Relaxed crystal structures

Fe3Si (P63/mmc), relaxed in r2SCAN:
{"group": "P6_3/mmc", "cell": {"a": 5.047, "c": 4.153}, "sites": [["Fe", "6h", 0.8352, 0.6704, 0.25], ["Si", "2c", "1/3", "2/3", 0.25]]}

Fe3Al (P63/mmc), relaxed in r2SCAN:
{"group": "P6_3/mmc", "cell": {"a": 5.171, "c": 4.23}, "sites": [["Fe", "6h", 0.8409, 0.6818, 0.25], ["Al", "2c", "1/3", "2/3", 0.25]]}
